Relaxed structures from a DFT study of an adatom of Li on free-standing monolayer 2H-MoTe2

They can include metastable forms and reference structures, such as a clean host or a free molecule. Learned potentials proposed many of the starting structures, and made any amorphous part.

A slab (LiMo36Te72, net moment 1 μB), relaxed in HSE06:
109
Lattice="21.0747 0 0 -10.5374 18.2512 0 0 0 20" pbc="T T F"
Te 3.507 2.043 7.431
Te 7.02 2.029 7.419
Te 10.54 2.028 7.405
Te 14.062 2.024 7.423
Te 17.577 2.028 7.423
Te 0.008 2.1 7.399
Te -1.764 5.082 7.427
Te 1.764 5.092 7.421
Te 5.27 5.073 7.411
Te 8.783 5.068 7.407
Te 12.295 5.066 7.404
Te 15.807 5.068 7.408
Te -3.515 8.117 7.4
Te -0.004 8.116 7.406
Te 3.507 8.118 7.403
Te 7.021 8.107 7.404
Te 10.536 8.11 7.404
Te 14.05 8.106 7.405
Te -5.266 11.148 7.401
Te 5.252 11.139 7.399
Te 8.766 11.149 7.417
Te -1.758 11.155 7.404
Te 1.748 11.154 7.401
Te 12.295 11.15 7.414
Te -7.005 14.178 7.39
Te -3.516 14.2 7.416
Te -0.003 14.196 7.4
Te 3.51 14.196 7.421
Te 6.984 14.157 7.369
Te 10.54 14.179 7.428
Te -5.274 17.243 7.419
Te -1.754 17.24 7.408
Te 1.759 17.238 7.404
Te 5.284 17.234 7.414
Te -8.794 17.237 7.484
Te 8.831 17.213 7.514
Mo 3.547 0.029 9.222
Mo 10.543 0.002 9.194
Mo 17.531 0.023 9.219
Mo 0.038 0.178 9.245
Mo 8.787 3.04 9.196
Mo 12.292 3.042 9.195
Mo -1.759 3.06 9.222
Mo 1.762 3.084 9.224
Mo 5.267 3.056 9.21
Mo 15.822 3.05 9.207
Mo 0.002 6.101 9.205
Mo 3.523 6.104 9.2
Mo 7.026 6.083 9.195
Mo 10.541 6.082 9.191
Mo 14.05 6.077 9.193
Mo 17.547 6.103 9.198
Mo -5.266 9.124 9.191
Mo -1.76 9.128 9.193
Mo 1.75 9.131 9.194
Mo 5.261 9.12 9.192
Mo 8.774 9.114 9.192
Mo 12.296 9.116 9.192
Mo 10.533 12.144 9.202
Mo -7.006 12.164 9.197
Mo -3.514 12.162 9.192
Mo -0.002 12.171 9.191
Mo 3.503 12.152 9.193
Mo 6.983 12.157 9.198
Mo -8.726 15.124 9.216
Mo 8.693 15.06 9.214
Mo -5.278 15.208 9.204
Mo -1.75 15.211 9.194
Mo 1.742 15.214 9.194
Mo 5.284 15.203 9.203
Mo -3.506 18.246 9.201
Mo 3.515 18.234 9.2
Te 8.785 17.185 10.92
Te 7.034 2.029 10.983
Te 10.541 2.027 10.983
Te 14.05 2.024 10.977
Te 17.558 2.036 11.007
Te 3.525 2.051 11.005
Te -1.774 5.11 10.987
Te 1.773 5.121 10.997
Te 5.277 5.085 10.991
Te 8.786 5.07 10.979
Te 12.293 5.068 10.981
Te 15.8 5.079 10.99
Te -3.517 8.126 10.986
Te -0.004 8.129 10.987
Te 3.509 8.127 10.986
Te 7.022 8.109 10.981
Te 10.536 8.109 10.979
Te 14.05 8.108 10.977
Te -5.262 11.143 10.984
Te 5.247 11.135 10.988
Te 8.762 11.14 10.976
Te 12.3 11.14 10.978
Te -1.757 11.156 10.979
Te 1.747 11.156 10.983
Te 6.968 14.14 11.04
Te -6.989 14.158 11.019
Te -3.507 14.193 10.977
Te -0.003 14.193 10.984
Te 3.502 14.191 10.971
Te 10.539 14.157 10.992
Te -8.747 17.205 10.955
Te -5.248 17.236 10.997
Te -1.746 17.236 10.983
Te 1.753 17.235 10.986
Te 5.26 17.228 10.998
Te 0.005 2.162 11.056
Li 10.528 18.237 12.631

A slab (LiMo36Te72, charge -1, net moment 2 μB), relaxed in HSE06:
109
Lattice="21.0747 0 0 -10.5374 18.2512 0 0 0 20" pbc="T T F"
Te 7.07 2.001 7.394
Te 10.551 2.021 7.427
Te 14.049 2.023 7.443
Te -0.073 2.069 7.376
Te 8.78 5.056 7.439
Te 12.289 5.068 7.431
Te 15.794 5.072 7.435
Te -3.512 8.117 7.432
Te -0.002 8.119 7.434
Te 3.506 8.144 7.406
Te 7.016 8.11 7.432
Te 10.529 8.111 7.434
Te 14.046 8.111 7.434
Te -5.259 11.144 7.426
Te -1.757 11.159 7.43
Te 1.749 11.162 7.431
Te 5.259 11.154 7.43
Te 8.774 11.155 7.442
Te 12.301 11.155 7.445
Te -6.988 14.17 7.402
Te -3.518 14.204 7.443
Te -0.002 14.197 7.424
Te 3.508 14.2 7.441
Te 6.995 14.176 7.413
Te -1.758 17.234 7.437
Te 1.753 17.234 7.428
Te 5.262 17.237 7.44
Te -5.294 17.257 7.442
Te 17.541 2.035 7.452
Te 3.489 2.092 7.513
Te -1.777 5.078 7.455
Te 1.752 5.086 7.47
Te 5.263 5.072 7.452
Te 10.529 14.184 7.454
Te -8.847 17.233 7.539
Te 8.777 17.229 7.516
Mo 3.528 0.019 9.243
Mo 7.029 0 9.224
Mo 17.503 0.025 9.246
Mo 1.586 3.033 9.248
Mo 5.412 3.02 9.23
Mo 8.8 3.012 9.22
Mo 12.293 3.04 9.22
Mo 19.285 3.048 9.25
Mo 15.791 3.053 9.234
Mo -0.027 6.112 9.23
Mo 7.035 6.089 9.219
Mo 10.538 6.079 9.218
Mo 14.041 6.083 9.221
Mo 17.535 6.099 9.226
Mo 3.52 6.175 9.223
Mo -5.266 9.125 9.218
Mo -1.756 9.137 9.219
Mo 1.759 9.139 9.219
Mo 5.252 9.133 9.217
Mo 8.769 9.124 9.219
Mo 12.293 9.12 9.219
Mo 10.536 12.15 9.229
Mo -6.99 12.162 9.224
Mo -3.513 12.163 9.219
Mo -0.005 12.178 9.217
Mo 3.505 12.168 9.218
Mo 6.999 12.17 9.223
Mo 8.712 15.113 9.241
Mo 12.368 15.075 9.239
Mo -5.279 15.218 9.228
Mo -1.746 15.205 9.218
Mo 1.744 15.212 9.219
Mo 5.27 15.206 9.229
Mo 0.007 18.249 9.218
Mo 3.499 18.238 9.225
Mo -0.066 0.191 9.274
Te -8.796 17.2 10.944
Te 10.55 2.02 11.01
Te 14.035 2.023 11.009
Te 17.521 2.043 11.034
Te 3.508 2.099 10.969
Te -1.787 5.109 11.014
Te 1.764 5.114 10.995
Te 5.269 5.081 10.995
Te 8.782 5.058 10.997
Te 12.286 5.069 11.007
Te 15.787 5.083 11.017
Te -3.514 8.125 11.008
Te -0.002 8.131 11.011
Te 7.015 8.11 11.002
Te 10.529 8.109 11.001
Te 14.046 8.112 11.004
Te 3.509 8.151 11.032
Te -5.254 11.14 11.012
Te 5.254 11.149 11.007
Te 8.768 11.145 11.004
Te 12.306 11.145 11.002
Te -1.755 11.161 11.006
Te 1.748 11.163 11.004
Te -3.509 14.199 10.999
Te -0.002 14.195 11.011
Te 3.499 14.195 11.002
Te 6.978 14.157 11.048
Te 10.53 14.163 11.019
Te -1.752 17.231 11.002
Te 1.745 17.231 11.012
Te 5.235 17.23 11.024
Te 8.725 17.194 10.973
Te -5.268 17.252 11.019
Te 7.081 2.001 11.053
Te -0.071 2.139 11.137
Te -6.972 14.154 11.057
Li 10.521 18.203 12.624

A slab (LiMo36Te72, charge -1), relaxed in HSE06:
109
Lattice="21.0747 0 0 -10.5374 18.2512 0 0 0 20" pbc="T T F"
Te 1.778 5.104 7.437
Te -5.235 17.243 7.436
Te 8.673 17.177 7.389
Te 7.052 2.023 7.487
Te 10.554 2.028 7.468
Te 14.059 2.021 7.464
Te 17.581 1.985 7.5
Te 3.573 2.066 7.45
Te -1.741 5.035 7.465
Te 15.826 5.048 7.488
Te 5.278 5.097 7.485
Te 8.794 5.078 7.458
Te 12.307 5.072 7.471
Te -3.514 8.102 7.469
Te -0.004 8.094 7.488
Te 3.512 8.132 7.452
Te 7.032 8.128 7.469
Te 10.545 8.123 7.469
Te 14.053 8.114 7.462
Te -1.769 11.149 7.457
Te -5.279 11.159 7.466
Te 1.74 11.152 7.464
Te 5.251 11.153 7.461
Te 8.778 11.166 7.462
Te 12.284 11.183 7.491
Te -7.05 14.228 7.464
Te -3.534 14.205 7.49
Te -0.012 14.186 7.462
Te 3.489 14.184 7.457
Te 6.997 14.179 7.496
Te 10.51 14.231 7.492
Te -1.743 17.23 7.452
Te 1.743 17.225 7.464
Te 5.235 17.223 7.49
Te 0.081 1.966 7.615
Te -8.805 17.341 7.621
Mo 5.257 9.134 9.25
Mo -0.019 12.16 9.25
Mo 14.011 0.001 9.258
Mo 3.701 0.097 9.273
Mo 12.313 3.038 9.254
Mo 15.806 3.007 9.268
Mo 5.3 3.062 9.261
Mo 8.813 3.059 9.251
Mo 19.302 3.057 9.278
Mo 1.935 3.162 9.273
Mo 0.013 6.046 9.262
Mo -3.484 6.08 9.259
Mo 3.495 6.136 9.256
Mo 7.054 6.103 9.251
Mo 10.543 6.089 9.251
Mo 14.061 6.091 9.255
Mo -1.77 9.132 9.253
Mo 1.765 9.133 9.251
Mo 8.79 9.146 9.253
Mo 12.303 9.129 9.254
Mo 15.8 9.125 9.253
Mo 7.006 12.133 9.257
Mo -7.013 12.197 9.259
Mo -3.518 12.154 9.252
Mo 3.493 12.168 9.252
Mo 10.503 12.189 9.267
Mo -5.302 15.245 9.262
Mo -1.747 15.217 9.252
Mo 1.743 15.192 9.252
Mo 5.216 15.184 9.265
Mo 8.728 15.233 9.284
Mo 12.291 15.182 9.278
Mo 10.229 18.088 9.313
Mo -3.48 18.209 9.256
Mo -0.003 18.241 9.25
Mo 7.009 18.182 9.285
Te 0.088 2.028 10.935
Te -8.75 17.317 10.928
Te 7.062 2.024 11.024
Te 10.551 2.027 11.034
Te 5.284 5.106 11.025
Te 8.795 5.079 11.043
Te 12.303 5.073 11.034
Te 15.82 5.059 11.032
Te -3.514 8.11 11.04
Te -0.003 8.104 11.022
Te 7.03 8.127 11.032
Te 10.544 8.12 11.036
Te 14.053 8.114 11.045
Te 5.245 11.146 11.044
Te -5.273 11.155 11.042
Te -1.767 11.15 11.045
Te 1.738 11.152 11.038
Te 12.29 11.172 11.028
Te -3.525 14.201 11.019
Te -0.013 14.184 11.04
Te 6.976 14.152 11.039
Te 1.734 17.223 11.042
Te 5.201 17.217 11.045
Te 14.045 2.021 11.055
Te 17.567 1.999 11.055
Te 3.595 2.078 11.088
Te -1.747 5.06 11.065
Te 1.786 5.126 11.089
Te 3.514 8.138 11.051
Te 8.771 11.154 11.055
Te -7.032 14.21 11.066
Te 3.477 14.177 11.055
Te 10.516 14.211 11.061
Te -5.211 17.239 11.09
Te -1.737 17.228 11.052
Te 8.605 17.137 11.201
Li 0.008 0.012 12.611

A slab (LiMo36Te72, charge -1, net moment 2 μB), relaxed in HSE06:
109
Lattice="21.0747 0 0 -10.5374 18.2512 0 0 0 20" pbc="T T F"
Te -0.061 2.049 7.375
Te 7.043 2.011 7.421
Te 10.542 2.021 7.433
Te 5.277 5.069 7.449
Te 8.78 5.06 7.441
Te 12.294 5.062 7.436
Te 15.805 5.06 7.436
Te -3.505 8.104 7.442
Te 0.007 8.103 7.434
Te 7.009 8.117 7.441
Te 10.53 8.105 7.437
Te 14.05 8.1 7.438
Te 3.51 8.169 7.384
Te -5.265 11.14 7.433
Te -1.76 11.149 7.433
Te 8.761 11.149 7.448
Te 12.294 11.144 7.45
Te 1.741 11.157 7.441
Te 5.248 11.157 7.425
Te -7.01 14.173 7.422
Te -3.522 14.194 7.449
Te -0.01 14.195 7.428
Te 3.501 14.2 7.448
Te 6.972 14.156 7.396
Te -5.287 17.244 7.449
Te -1.76 17.233 7.441
Te 1.751 17.233 7.432
Te 5.27 17.228 7.441
Te 14.054 2.017 7.45
Te 17.558 2.019 7.46
Te 3.495 2.053 7.49
Te -1.755 5.062 7.461
Te 1.805 5.059 7.513
Te 10.533 14.168 7.455
Te -8.827 17.232 7.53
Te 8.805 17.191 7.544
Mo 3.532 0.011 9.249
Mo 17.508 0.008 9.248
Mo 5.345 3.027 9.236
Mo 8.788 3.019 9.224
Mo 12.291 3.035 9.224
Mo 15.804 3.046 9.238
Mo -0.014 6.104 9.235
Mo 7.036 6.092 9.223
Mo 10.541 6.076 9.222
Mo 14.052 6.071 9.224
Mo 17.547 6.079 9.229
Mo 3.584 6.24 9.226
Mo -1.743 9.127 9.224
Mo 1.76 9.125 9.223
Mo 8.77 9.119 9.223
Mo 12.294 9.108 9.223
Mo 15.808 9.118 9.222
Mo 5.239 9.152 9.221
Mo 10.527 12.139 9.234
Mo -7.003 12.158 9.228
Mo -3.515 12.152 9.224
Mo -0.016 12.176 9.222
Mo 3.502 12.166 9.223
Mo 6.978 12.163 9.227
Mo 8.683 15.038 9.243
Mo 12.336 15.104 9.247
Mo -5.283 15.205 9.234
Mo -1.753 15.205 9.224
Mo 1.734 15.212 9.223
Mo 5.271 15.202 9.232
Mo -3.508 18.248 9.229
Mo 0.004 18.248 9.223
Mo 3.505 18.227 9.229
Mo -0.019 0.179 9.28
Mo 1.624 2.955 9.253
Mo 19.309 3.03 9.256
Te 8.751 17.156 10.95
Te 7.055 2.011 11.038
Te 10.542 2.021 11.013
Te 14.041 2.016 11.009
Te 17.537 2.025 11.035
Te 3.516 2.061 11.003
Te -1.766 5.094 11.017
Te 1.815 5.086 10.962
Te 5.283 5.08 11.007
Te 8.781 5.062 11.003
Te 12.291 5.063 11.009
Te 15.798 5.071 11.023
Te -3.508 8.113 11.007
Te 0.008 8.115 11.02
Te 7.009 8.117 11.002
Te 10.529 8.103 11.007
Te 14.05 8.101 11.008
Te -5.261 11.135 11.015
Te 8.756 11.139 11.006
Te 12.298 11.134 11.006
Te -1.758 11.15 11.012
Te 1.74 11.158 11.003
Te 5.243 11.152 11.021
Te 10.531 14.147 11.027
Te -6.993 14.154 11.049
Te -3.513 14.189 11.004
Te -0.01 14.193 11.016
Te 3.492 14.195 11.003
Te -8.773 17.199 10.971
Te -5.26 17.238 11.024
Te -1.753 17.231 11.008
Te 1.744 17.23 11.016
Te 5.243 17.221 11.03
Te 3.512 8.175 11.062
Te 6.956 14.137 11.072
Te -0.058 2.124 11.152
Li 10.494 18.18 12.625

A slab (LiMo36Te72, charge -2, net moment 1 μB), relaxed in HSE06:
109
Lattice="21.0747 0 0 -10.5374 18.2512 0 0 0 20" pbc="T T F"
Te 6.992 2.006 7.515
Te 10.536 2.023 7.499
Te 14.066 2.041 7.523
Te -0.042 2.12 7.478
Te 17.56 2.12 7.469
Te -1.761 5.122 7.537
Te 1.743 5.132 7.481
Te 5.246 5.055 7.498
Te 8.764 5.055 7.509
Te 12.287 5.07 7.497
Te 15.799 5.102 7.501
Te -3.505 8.136 7.49
Te 0 8.146 7.488
Te 3.51 8.121 7.504
Te 7.02 8.104 7.498
Te 10.538 8.103 7.495
Te 14.057 8.112 7.499
Te -5.24 11.141 7.485
Te 5.264 11.15 7.494
Te 8.794 11.146 7.518
Te 12.327 11.135 7.509
Te -1.739 11.16 7.492
Te 1.76 11.159 7.493
Te 10.59 14.136 7.464
Te -6.97 14.159 7.482
Te -3.489 14.181 7.506
Te 0.013 14.197 7.493
Te 3.496 14.182 7.479
Te 7.009 14.17 7.504
Te -5.227 17.189 7.451
Te -1.742 17.232 7.501
Te 1.77 17.236 7.495
Te 5.295 17.236 7.546
Te 3.431 2.001 7.583
Te -8.843 17.217 7.638
Te 8.759 17.216 7.641
Mo 14.032 0.002 9.291
Mo 17.499 0.205 9.315
Mo 8.772 3.018 9.285
Mo 5.254 3.053 9.296
Mo 12.285 3.052 9.286
Mo 15.824 3.099 9.303
Mo 19.281 3.095 9.32
Mo 1.654 3.187 9.315
Mo -3.539 6.141 9.293
Mo 3.506 6.096 9.29
Mo 6.999 6.077 9.284
Mo 10.532 6.079 9.283
Mo 14.04 6.092 9.287
Mo 0.017 6.158 9.298
Mo -5.252 9.133 9.284
Mo -1.749 9.145 9.285
Mo 1.747 9.144 9.285
Mo 5.267 9.128 9.282
Mo 8.783 9.102 9.284
Mo 12.302 9.104 9.284
Mo -6.962 12.14 9.289
Mo -3.492 12.146 9.284
Mo 7.006 12.138 9.289
Mo 10.58 12.138 9.296
Mo 0.01 12.173 9.282
Mo 3.502 12.166 9.284
Mo 8.846 14.992 9.309
Mo 12.359 15.033 9.307
Mo 5.212 15.143 9.296
Mo -5.237 15.193 9.294
Mo -1.731 15.201 9.284
Mo 1.76 15.203 9.285
Mo -6.872 18.149 9.306
Mo -3.512 18.209 9.289
Mo 0.013 18.246 9.284
Mo -0.063 0.241 9.35
Te 3.451 2.007 11.025
Te -8.782 17.18 10.987
Te 8.694 17.173 10.984
Te 7.004 2.006 11.064
Te 10.535 2.022 11.07
Te 14.051 2.04 11.062
Te 5.253 5.065 11.081
Te 8.766 5.056 11.058
Te 12.283 5.072 11.072
Te 15.791 5.115 11.086
Te -1.772 5.154 11.069
Te 1.755 5.164 11.119
Te -3.508 8.147 11.083
Te 3.513 8.129 11.066
Te 7.019 8.105 11.067
Te 10.537 8.101 11.071
Te 14.057 8.115 11.07
Te 0 8.16 11.09
Te -5.235 11.138 11.084
Te 5.259 11.144 11.075
Te 8.789 11.136 11.059
Te 12.333 11.125 11.069
Te -1.738 11.163 11.075
Te 1.758 11.161 11.074
Te -6.953 14.14 11.11
Te 6.992 14.146 11.091
Te 10.592 14.114 11.145
Te -3.48 14.176 11.067
Te 0.012 14.195 11.074
Te 3.486 14.175 11.097
Te -5.202 17.182 11.141
Te -1.736 17.229 11.069
Te 1.761 17.233 11.076
Te 5.263 17.231 11.054
Te 17.539 2.129 11.158
Te -0.039 2.205 11.181
Li 10.489 18.208 12.549

A slab (LiMo36Te72, charge -2, net moment 1 μB), relaxed in HSE06:
109
Lattice="21.0747 0 0 -10.5374 18.2512 0 0 0 20" pbc="T T F"
Te 7.074 1.99 7.434
Te -0.089 2.072 7.37
Te 3.501 8.168 7.432
Te -6.964 14.165 7.434
Te 6.966 14.168 7.431
Te 10.551 2.021 7.483
Te 14.052 2.022 7.499
Te 17.545 2.038 7.505
Te -1.776 5.07 7.518
Te 5.247 5.061 7.524
Te 8.773 5.056 7.49
Te 12.285 5.069 7.481
Te 15.791 5.073 7.485
Te -3.508 8.113 7.485
Te 0.001 8.117 7.484
Te 7.007 8.112 7.482
Te 10.523 8.116 7.491
Te 14.044 8.112 7.484
Te -5.256 11.142 7.484
Te -1.751 11.153 7.477
Te 1.747 11.162 7.482
Te 5.255 11.156 7.483
Te 8.769 11.166 7.492
Te 12.298 11.163 7.493
Te -3.499 14.193 7.489
Te 0.004 14.193 7.473
Te 3.504 14.202 7.492
Te 10.536 14.215 7.535
Te -5.274 17.242 7.498
Te -1.745 17.227 7.487
Te 1.758 17.233 7.475
Te 5.267 17.235 7.492
Te 3.473 2.093 7.579
Te 1.756 5.072 7.551
Te -8.848 17.241 7.605
Te 8.801 17.237 7.605
Mo 3.554 0.004 9.293
Mo 7.058 0.001 9.274
Mo 17.491 0.037 9.299
Mo -0.044 0.288 9.337
Mo 1.5 2.987 9.305
Mo 5.426 2.983 9.281
Mo 8.791 3.01 9.27
Mo 12.295 3.044 9.271
Mo 19.303 3.027 9.307
Mo 15.793 3.061 9.286
Mo -0.034 6.122 9.284
Mo 7.036 6.096 9.269
Mo 10.534 6.076 9.267
Mo 14.037 6.084 9.271
Mo 17.526 6.097 9.277
Mo 3.518 6.24 9.273
Mo -5.266 9.119 9.268
Mo -1.75 9.137 9.27
Mo 1.762 9.142 9.27
Mo 5.241 9.135 9.267
Mo 8.756 9.134 9.268
Mo 12.294 9.128 9.269
Mo 10.535 12.146 9.278
Mo -6.993 12.168 9.273
Mo -3.497 12.157 9.268
Mo -0.004 12.176 9.267
Mo 3.5 12.17 9.268
Mo 6.99 12.182 9.273
Mo -8.636 15.082 9.29
Mo 8.634 15.083 9.29
Mo -5.258 15.18 9.278
Mo -1.735 15.198 9.269
Mo 1.743 15.214 9.269
Mo 5.269 15.199 9.279
Mo 0.018 18.242 9.269
Mo 3.5 18.231 9.276
Te 3.495 2.097 11.01
Te 1.771 5.104 11.023
Te 5.254 5.071 11.024
Te 8.774 5.058 11.047
Te 10.522 8.115 11.043
Te 10.536 14.193 11.036
Te -8.788 17.201 10.988
Te 8.741 17.194 10.989
Te 7.086 1.989 11.116
Te 10.55 2.02 11.055
Te 14.037 2.022 11.056
Te 17.52 2.044 11.09
Te -1.789 5.105 11.06
Te 12.282 5.071 11.057
Te 15.782 5.086 11.07
Te -3.511 8.124 11.057
Te 0.001 8.131 11.065
Te 7.007 8.113 11.052
Te 14.043 8.115 11.053
Te 3.505 8.175 11.106
Te -5.252 11.139 11.054
Te -1.75 11.156 11.059
Te 1.746 11.164 11.054
Te 5.251 11.151 11.054
Te 8.763 11.156 11.052
Te 12.302 11.154 11.052
Te -6.947 14.146 11.125
Te 6.95 14.147 11.129
Te -3.491 14.188 11.053
Te 0.004 14.191 11.062
Te 3.495 14.195 11.052
Te -5.248 17.236 11.063
Te -1.739 17.224 11.053
Te 1.75 17.229 11.066
Te 5.239 17.227 11.076
Te -0.087 2.157 11.269
Li 10.515 18.171 12.63

A slab (LiMo36Te72, charge +1), relaxed in rev-vdW-DF2:
109
Lattice="21.2289 0 0 -10.6145 18.3848 0 0 0 20" pbc="T T F"
Te 0 2.043 7.345
Te 3.544 2.046 7.317
Te 7.077 2.046 7.308
Te 10.614 2.045 7.301
Te 14.152 2.046 7.308
Te 17.686 2.046 7.317
Te -1.773 5.104 7.315
Te 1.774 5.104 7.315
Te 5.311 5.107 7.308
Te 8.847 5.108 7.3
Te 12.382 5.108 7.299
Te 15.919 5.106 7.307
Te -3.54 8.171 7.301
Te 0.001 8.166 7.308
Te 3.541 8.171 7.303
Te 7.079 8.17 7.302
Te 10.615 8.169 7.3
Te 14.151 8.17 7.3
Te -5.309 11.235 7.302
Te -1.77 11.236 7.302
Te 1.771 11.235 7.303
Te 5.31 11.234 7.303
Te 8.848 11.233 7.309
Te 12.381 11.233 7.309
Te -7.083 14.298 7.315
Te -3.544 14.303 7.308
Te 0 14.301 7.303
Te 3.544 14.303 7.309
Te 7.082 14.297 7.317
Te 10.614 14.294 7.318
Te -8.847 17.365 7.346
Te -5.309 17.37 7.315
Te -1.769 17.366 7.302
Te 1.769 17.366 7.303
Te 5.308 17.369 7.316
Te 8.846 17.365 7.345
Mo 3.553 0.018 9.139
Mo 7.082 0.003 9.12
Mo 10.614 0.003 9.113
Mo 14.146 0.003 9.12
Mo 17.675 0.017 9.139
Mo 1.791 3.07 9.138
Mo 5.311 3.067 9.126
Mo 8.848 3.068 9.114
Mo 12.381 3.068 9.114
Mo 15.918 3.067 9.126
Mo 19.438 3.07 9.138
Mo 0 6.122 9.123
Mo 3.544 6.133 9.12
Mo 7.082 6.129 9.114
Mo 10.615 6.128 9.112
Mo 14.148 6.129 9.113
Mo 17.686 6.133 9.118
Mo -5.309 9.192 9.112
Mo -1.771 9.192 9.113
Mo 1.772 9.191 9.114
Mo 5.31 9.191 9.114
Mo 8.848 9.188 9.115
Mo 12.382 9.188 9.114
Mo 7.076 12.25 9.121
Mo -3.541 12.256 9.114
Mo 0 12.257 9.112
Mo 3.542 12.255 9.115
Mo 10.614 12.253 9.127
Mo 14.153 12.25 9.119
Mo -5.314 15.325 9.123
Mo -1.77 15.324 9.114
Mo 1.769 15.324 9.115
Mo 5.314 15.325 9.125
Mo 8.852 15.3 9.14
Mo 12.376 15.3 9.139
Mo -0.001 0.001 9.157
Te 7.09 2.047 10.93
Te 10.615 2.045 10.925
Te 14.14 2.047 10.93
Te 0 2.088 10.93
Te -1.781 5.128 10.936
Te 1.781 5.128 10.937
Te 5.317 5.117 10.93
Te 8.85 5.109 10.926
Te 12.38 5.109 10.925
Te 15.912 5.117 10.929
Te -3.542 8.178 10.926
Te 0 8.176 10.925
Te 3.542 8.178 10.928
Te 7.079 8.17 10.926
Te 10.615 8.166 10.926
Te 14.152 8.17 10.924
Te -5.304 11.229 10.927
Te -1.769 11.236 10.923
Te 1.768 11.236 10.924
Te 5.304 11.229 10.929
Te 8.843 11.222 10.931
Te 12.387 11.222 10.93
Te -7.065 14.279 10.937
Te -3.535 14.298 10.925
Te 0 14.299 10.924
Te 3.535 14.298 10.926
Te 7.065 14.279 10.938
Te -8.808 17.342 10.931
Te 8.807 17.342 10.932
Te -5.285 17.364 10.937
Te -1.762 17.364 10.927
Te 1.762 17.364 10.928
Te 5.284 17.365 10.938
Te 3.56 2.057 10.95
Te 17.669 2.057 10.95
Te 10.614 14.274 10.952
Li 0.002 0.001 12.701

A slab (LiMo36Te72, net moment 1 μB), relaxed in rev-vdW-DF2:
109
Lattice="21.2289 0 0 -10.6145 18.3848 0 0 0 20" pbc="T T F"
Te 10.614 2.045 7.346
Te 8.847 5.108 7.344
Te 12.382 5.108 7.347
Te -3.541 8.172 7.349
Te 3.539 8.173 7.346
Te 7.078 8.17 7.346
Te 10.614 8.169 7.347
Te 14.15 8.17 7.348
Te -5.308 11.233 7.349
Te -1.771 11.234 7.347
Te 1.769 11.235 7.347
Te 5.306 11.234 7.347
Te -0.001 14.3 7.347
Te -1.768 17.364 7.346
Te 1.767 17.364 7.348
Te -0.002 2.04 7.404
Te 3.544 2.046 7.355
Te 7.077 2.045 7.355
Te 14.151 2.045 7.357
Te 17.682 2.046 7.359
Te -1.775 5.105 7.364
Te 1.772 5.106 7.362
Te 5.309 5.107 7.355
Te 15.918 5.106 7.359
Te -0.002 8.168 7.353
Te 8.847 11.233 7.357
Te 12.381 11.233 7.359
Te -7.081 14.296 7.364
Te -3.542 14.3 7.353
Te 3.54 14.301 7.352
Te 7.08 14.297 7.365
Te 10.613 14.292 7.359
Te -8.849 17.364 7.404
Te -5.308 17.367 7.362
Te 5.306 17.368 7.365
Te 8.844 17.363 7.401
Mo 3.565 0.029 9.182
Mo 7.086 -0.001 9.162
Mo 10.614 0.003 9.156
Mo 14.141 0 9.164
Mo 17.666 0.027 9.185
Mo 1.807 3.074 9.181
Mo 5.306 3.064 9.169
Mo 8.85 3.069 9.157
Mo 12.378 3.068 9.158
Mo 15.92 3.064 9.173
Mo 19.42 3.073 9.184
Mo -3.544 6.137 9.165
Mo -0.001 6.128 9.168
Mo 3.542 6.138 9.161
Mo 7.082 6.13 9.156
Mo 10.613 6.128 9.156
Mo 14.145 6.131 9.16
Mo -1.771 9.193 9.158
Mo 1.769 9.192 9.157
Mo 5.309 9.191 9.155
Mo 8.846 9.186 9.158
Mo 12.382 9.186 9.159
Mo 15.917 9.19 9.158
Mo -7.072 12.248 9.165
Mo 7.071 12.247 9.163
Mo -3.539 12.255 9.158
Mo -0.001 12.256 9.155
Mo 3.538 12.256 9.157
Mo 10.613 12.257 9.172
Mo -5.308 15.32 9.168
Mo -1.769 15.322 9.157
Mo 1.768 15.321 9.157
Mo 5.305 15.32 9.169
Mo 8.857 15.287 9.185
Mo 12.371 15.283 9.184
Mo 10.607 18.382 9.212
Te 7.089 2.045 10.967
Te 10.613 2.044 10.966
Te 14.137 2.045 10.971
Te 0 2.101 10.964
Te 3.562 2.057 10.998
Te 17.666 2.057 11.001
Te -1.782 5.13 10.979
Te 1.782 5.131 10.977
Te 5.316 5.117 10.967
Te 8.848 5.109 10.967
Te 12.378 5.109 10.968
Te 15.912 5.117 10.971
Te -3.542 8.18 10.97
Te 0 8.179 10.968
Te 3.54 8.179 10.968
Te 7.076 8.17 10.966
Te 10.613 8.166 10.968
Te 14.15 8.17 10.969
Te -5.302 11.228 10.97
Te -1.768 11.236 10.966
Te 1.767 11.236 10.964
Te 5.3 11.228 10.968
Te 8.84 11.221 10.971
Te 12.387 11.222 10.971
Te -7.063 14.277 10.979
Te -3.532 14.296 10.968
Te -0.001 14.297 10.964
Te 3.53 14.295 10.969
Te 7.061 14.276 10.978
Te 10.614 14.271 11.001
Te -8.796 17.336 10.964
Te 8.792 17.334 10.972
Te -5.281 17.363 10.977
Te -1.761 17.362 10.968
Te 1.759 17.361 10.969
Te 5.279 17.362 10.978
Li 0.004 0.005 12.656
